Relaxed structures: C2/m Hf2Te(001) on Fm-3m TaN(100)

3 cells of Hf2Te(001) on 9 of TaN(100), with [130] along [011]; the film is strained by +4.2% and −2.0% in the plane and −0.2% along its normal. The learned potential PET-MAD placed the film on the substrate, for up to three pairs of terminations. DFT then relaxed up to 6 Å on each side of the interface, with the rest of the substrate held and the rest of the film rigid, and the same atoms of each slab alone.

The interface (48 Hf, 54 N, 54 Ta and 24 Te atoms), relaxed in r2SCAN+rVV10:
180
Lattice="-9.3095 0 0 -3.1032 -9.3095 0 0 0 44.8" pbc="T T F"
N -9.587 -6.307 6.659
N -6.484 -6.307 6.659
N -3.381 -6.307 6.659
N -9.587 -3.204 6.659
N -6.484 -3.204 6.659
N -3.381 -3.204 6.659
N -6.484 -0.101 6.659
N -3.381 -0.101 6.659
N -0.277 -0.101 6.659
Ta -11.14 -7.862 7.02
Ta -8.037 -7.862 7.02
Ta -4.934 -7.862 7.02
Ta -8.037 -4.759 7.02
Ta -4.934 -4.759 7.02
Ta -1.831 -4.759 7.02
Ta -8.037 -1.655 7.02
Ta -4.934 -1.655 7.02
Ta -1.831 -1.655 7.02
Ta -9.547 -6.285 8.945
Ta -6.444 -6.285 8.945
Ta -3.341 -6.285 8.945
Ta -9.547 -3.182 8.945
Ta -6.444 -3.182 8.945
Ta -3.341 -3.182 8.945
Ta -6.444 -0.079 8.945
Ta -3.341 -0.079 8.945
Ta -0.238 -0.079 8.945
N -11.098 -7.833 9.196
N -7.995 -7.833 9.196
N -4.892 -7.833 9.196
N -7.995 -4.73 9.196
N -4.892 -4.73 9.196
N -1.789 -4.73 9.196
N -7.995 -1.627 9.196
N -4.892 -1.627 9.196
N -1.789 -1.627 9.196
N -9.61 -6.299 11.2
N -6.507 -6.299 11.2
N -3.404 -6.299 11.2
N -9.61 -3.196 11.2
N -6.507 -3.196 11.2
N -3.404 -3.196 11.2
N -6.507 -0.093 11.2
N -3.404 -0.093 11.2
N -0.301 -0.093 11.2
Ta -11.154 -7.848 11.411
Ta -8.05 -7.848 11.411
Ta -4.947 -7.848 11.411
Ta -8.05 -4.745 11.411
Ta -4.947 -4.745 11.411
Ta -1.844 -4.745 11.411
Ta -8.05 -1.641 11.411
Ta -4.947 -1.641 11.411
Ta -1.844 -1.641 11.411
Ta -9.327 -9.288 13.397
Ta -6.349 -9.203 13.419
Ta -6.271 -6.312 13.41
Ta -9.494 -6.198 13.398
Ta -3.144 -6.132 13.401
Ta -3.232 -3.244 13.405
Ta -9.35 -3.02 13.415
Ta -6.314 -3.032 13.385
Ta -0.091 -0.064 13.378
N -1.763 -1.558 13.5
N -4.655 -7.748 13.637
N -7.846 -4.669 13.566
N -4.838 -4.694 13.614
N -10.983 -7.786 13.672
N -7.913 -7.677 13.68
N -1.579 -4.593 13.725
N -7.784 -1.478 13.71
N -4.7 -1.549 13.671
N -3.233 -9.295 15.641
N -9.527 -6.291 15.64
N -6.216 -6.137 15.65
N -3.093 -3.075 15.586
N -9.353 -9.277 15.737
N -3.25 -6.178 15.693
N -9.4 -3.086 15.681
N -6.405 -3.143 15.677
Ta -1.658 -1.494 15.674
N -3.289 -0.019 15.663
Ta -4.795 -7.776 15.845
Ta -7.915 -4.808 15.757
Ta -4.709 -4.513 15.814
Ta -7.862 -7.645 15.9
Ta -1.647 -4.669 15.95
Ta -4.755 -1.652 15.9
Ta -7.875 -1.518 15.915
Ta -11.029 -7.816 15.958
N -1.672 -1.539 17.724
Ta -6.276 -6.381 17.84
Ta -3.277 -3.12 17.825
Ta -6.357 -3.044 17.825
Ta -9.329 -0.074 17.838
Ta -6.293 -9.111 17.853
Ta -3.179 -6.332 17.874
Ta -9.419 -5.988 17.874
N -7.716 -4.654 17.879
N -4.827 -4.708 17.927
Ta -9.421 -3.176 17.853
Ta -6.357 -0.169 17.922
N -4.616 -7.83 18.083
N -8.059 -7.738 18.081
N -7.933 -1.644 18.207
N -4.668 -1.519 18.169
N -10.845 -7.79 18.262
N -1.769 -4.633 18.277
Hf -9.364 -7.673 20.281
Hf -4.24 -1.463 20.336
Hf -2.258 -4.24 20.401
Te -6.491 -7.882 20.652
Te -8.696 -4.788 20.651
Te -1.307 -1.495 20.663
Te -2.796 -7.085 21.222
Te -4.986 -4.108 21.271
Te -6.985 -0.997 21.299
Hf -7.015 -5.846 22.734
Hf -9.058 -2.722 22.75
Hf -4.885 -8.891 22.77
Hf -7.988 -8.87 23.088
Hf -10.089 -5.694 23.104
Hf -2.847 -2.598 23.091
Hf -11.049 -8.69 23.532
Hf -3.846 -5.587 23.537
Hf -5.912 -2.51 23.549
Hf -5.891 -7.343 25.056
Hf -7.959 -4.24 25.056
Hf -0.719 -1.136 25.056
Hf -8.997 -7.239 25.476
Hf -1.756 -4.136 25.476
Hf -3.825 -1.032 25.476
Hf -2.775 -7.117 25.915
Hf -4.844 -4.013 25.915
Hf -6.913 -0.91 25.915
Te -4.831 -8.871 27.316
Te -6.9 -5.768 27.316
Te -8.969 -2.665 27.316
Hf -7.603 -8.559 28.03
Te -10.466 -8.289 28.025
Hf -9.672 -5.456 28.03
Te -3.225 -5.186 28.025
Hf -2.431 -2.353 28.03
Te -5.294 -2.082 28.025
Te -6.558 -7.768 30.601
Hf -9.423 -7.496 30.6
Te -8.627 -4.664 30.601
Hf -2.182 -4.393 30.6
Te -1.387 -1.561 30.601
Hf -4.251 -1.29 30.6
Te -2.884 -7.189 31.316
Te -4.953 -4.086 31.316
Te -7.022 -0.983 31.316
Hf -4.947 -8.943 32.716
Hf -7.016 -5.839 32.716
Hf -9.084 -2.736 32.716
Hf -8.033 -8.81 33.155
Hf -10.102 -5.707 33.155
Hf -2.861 -2.604 33.155
Hf -11.137 -8.711 33.572
Hf -3.896 -5.607 33.572
Hf -5.965 -2.504 33.572
Hf -5.872 -7.3 35.083
Hf -7.94 -4.196 35.083
Hf -0.7 -1.093 35.083
Hf -8.97 -7.187 35.457
Hf -1.729 -4.084 35.457
Hf -3.798 -0.981 35.457
Hf -2.74 -7.094 35.939
Hf -4.809 -3.99 35.939
Hf -6.878 -0.887 35.939
Te -4.769 -8.824 37.406
Te -6.837 -5.72 37.406
Te -8.906 -2.617 37.406
Hf -7.593 -8.515 37.707
Hf -9.662 -5.412 37.707
Hf -2.421 -2.309 37.707
Te -10.381 -8.179 38.12
Te -3.14 -5.076 38.12
Te -5.209 -1.973 38.12

The slab of Fm-3m TaN(100) alone (54 N and 54 Ta atoms), relaxed in r2SCAN+rVV10:
108
Lattice="-9.3095 0 0 -3.1032 -9.3095 0 0 0 25.6" pbc="T T F"
N -9.587 -6.307 7.025
N -6.484 -6.307 7.025
N -3.381 -6.307 7.025
N -9.587 -3.204 7.025
N -6.484 -3.204 7.025
N -3.381 -3.204 7.025
N -6.484 -0.101 7.025
N -3.381 -0.101 7.025
N -0.277 -0.101 7.025
Ta -11.14 -7.862 7.387
Ta -8.037 -7.862 7.387
Ta -4.934 -7.862 7.387
Ta -8.037 -4.759 7.387
Ta -4.934 -4.759 7.387
Ta -1.831 -4.759 7.387
Ta -8.037 -1.655 7.387
Ta -4.934 -1.655 7.387
Ta -1.831 -1.655 7.387
Ta -9.547 -6.285 9.312
Ta -6.444 -6.285 9.312
Ta -3.341 -6.285 9.312
Ta -9.547 -3.182 9.312
Ta -6.444 -3.182 9.312
Ta -3.341 -3.182 9.312
Ta -6.444 -0.079 9.312
Ta -3.341 -0.079 9.312
Ta -0.238 -0.079 9.312
N -11.098 -7.833 9.563
N -7.995 -7.833 9.563
N -4.892 -7.833 9.563
N -7.995 -4.73 9.563
N -4.892 -4.73 9.563
N -1.789 -4.73 9.563
N -7.995 -1.627 9.563
N -4.892 -1.627 9.563
N -1.789 -1.627 9.563
N -9.61 -6.299 11.567
N -6.507 -6.299 11.567
N -3.404 -6.299 11.567
N -9.61 -3.196 11.567
N -6.507 -3.196 11.567
N -3.404 -3.196 11.567
N -6.507 -0.093 11.567
N -3.404 -0.093 11.567
N -0.301 -0.093 11.567
Ta -11.154 -7.848 11.778
Ta -8.05 -7.848 11.778
Ta -4.947 -7.848 11.778
Ta -8.05 -4.745 11.778
Ta -4.947 -4.745 11.778
Ta -1.844 -4.745 11.778
Ta -8.05 -1.641 11.778
Ta -4.947 -1.641 11.778
Ta -1.844 -1.641 11.778
Ta -9.297 -9.209 13.746
Ta -6.208 -9.198 13.747
Ta -3.088 -9.208 13.745
Ta -9.304 -6.1 13.746
Ta -6.189 -6.108 13.745
Ta -3.103 -6.097 13.747
Ta -9.306 -2.998 13.746
Ta -6.205 -2.994 13.747
Ta -3.082 -3.003 13.745
N -10.86 -7.657 14.017
N -7.756 -7.65 14.021
N -4.645 -7.662 14.021
N -7.754 -4.558 14.016
N -1.543 -4.556 14.024
N -4.654 -4.546 14.018
N -4.647 -1.457 14.018
N -7.753 -1.449 14.022
N -1.553 -1.445 14.018
N -9.38 -9.268 16.011
N -6.303 -9.279 16.01
N -3.185 -9.284 16.005
N -9.402 -6.185 16.005
N -6.275 -6.168 16.008
N -3.192 -6.17 16.013
N -9.388 -3.062 16.013
N -6.305 -3.08 16.006
N -3.177 -3.071 16.006
Ta -10.952 -7.724 16.222
Ta -7.833 -7.707 16.228
Ta -4.735 -7.732 16.227
Ta -7.849 -4.632 16.222
Ta -4.736 -4.602 16.225
Ta -1.626 -4.621 16.231
Ta -7.83 -1.509 16.23
Ta -4.743 -1.53 16.223
Ta -1.64 -1.506 16.224
Ta -9.293 -9.19 18.145
Ta -6.185 -9.185 18.145
Ta -3.08 -9.197 18.145
Ta -9.29 -6.087 18.145
Ta -6.188 -6.095 18.145
Ta -3.086 -6.082 18.146
Ta -9.292 -2.98 18.145
Ta -6.184 -2.979 18.144
Ta -3.078 -2.996 18.145
N -10.858 -7.648 18.531
N -7.754 -7.649 18.541
N -4.643 -7.649 18.537
N -7.751 -4.545 18.526
N -4.653 -4.546 18.536
N -1.541 -4.546 18.545
N -7.75 -1.442 18.544
N -4.644 -1.442 18.527
N -1.549 -1.443 18.533

The strained slab of C2/m Hf2Te(001) alone (48 Hf and 24 Te atoms), relaxed in r2SCAN+rVV10:
72
Lattice="-9.3095 0 0 -3.1032 -9.3095 0 0 0 30.72" pbc="T T F"
Te -6.636 -8.242 6.562
Te -8.704 -5.139 6.562
Te -1.464 -2.036 6.562
Hf -9.443 -7.919 6.946
Hf -2.202 -4.817 6.946
Hf -4.271 -1.712 6.945
Te -2.963 -7.625 7.274
Te -5.031 -4.521 7.274
Te -7.1 -1.418 7.274
Hf -7.061 -6.253 8.738
Hf -9.13 -3.15 8.738
Hf -1.889 -0.046 8.738
Hf -8.073 -9.241 9.192
Hf -10.142 -6.138 9.192
Hf -2.901 -3.035 9.192
Hf -11.136 -9.123 9.57
Hf -3.895 -6.019 9.57
Hf -5.964 -2.916 9.57
Hf -5.887 -7.716 11.103
Hf -7.956 -4.613 11.103
Hf -0.715 -1.51 11.103
Hf -8.994 -7.612 11.523
Hf -1.753 -4.509 11.523
Hf -3.822 -1.406 11.523
Hf -2.772 -7.49 11.962
Hf -4.841 -4.387 11.962
Hf -6.91 -1.284 11.962
Te -4.828 -9.244 13.363
Te -6.897 -6.141 13.363
Te -8.965 -3.038 13.363
Hf -7.599 -8.933 14.077
Te -10.463 -8.662 14.072
Hf -9.668 -5.829 14.077
Te -3.222 -5.559 14.072
Hf -2.427 -2.726 14.077
Te -5.291 -2.456 14.072
Te -6.555 -8.141 16.648
Hf -9.42 -7.869 16.647
Te -8.624 -5.038 16.648
Hf -2.179 -4.766 16.647
Te -1.383 -1.935 16.648
Hf -4.248 -1.663 16.647
Te -2.881 -7.562 17.363
Te -4.949 -4.459 17.363
Te -7.018 -1.356 17.363
Hf -7.012 -6.213 18.763
Hf -9.081 -3.11 18.763
Hf -1.84 -0.006 18.763
Hf -8.03 -9.183 19.202
Hf -10.098 -6.08 19.202
Hf -2.858 -2.977 19.202
Hf -11.133 -9.084 19.619
Hf -3.892 -5.981 19.619
Hf -5.961 -2.878 19.619
Hf -5.868 -7.673 21.13
Hf -7.937 -4.57 21.13
Hf -0.696 -1.467 21.13
Hf -8.966 -7.561 21.504
Hf -1.726 -4.457 21.504
Hf -3.795 -1.354 21.504
Hf -2.737 -7.467 21.986
Hf -4.806 -4.364 21.986
Hf -6.875 -1.261 21.986
Te -4.765 -9.197 23.453
Te -6.834 -6.094 23.453
Te -8.903 -2.991 23.453
Hf -7.59 -8.888 23.754
Hf -9.658 -5.785 23.754
Hf -2.418 -2.682 23.754
Te -10.377 -8.553 24.167
Te -3.136 -5.449 24.167
Te -5.205 -2.346 24.167
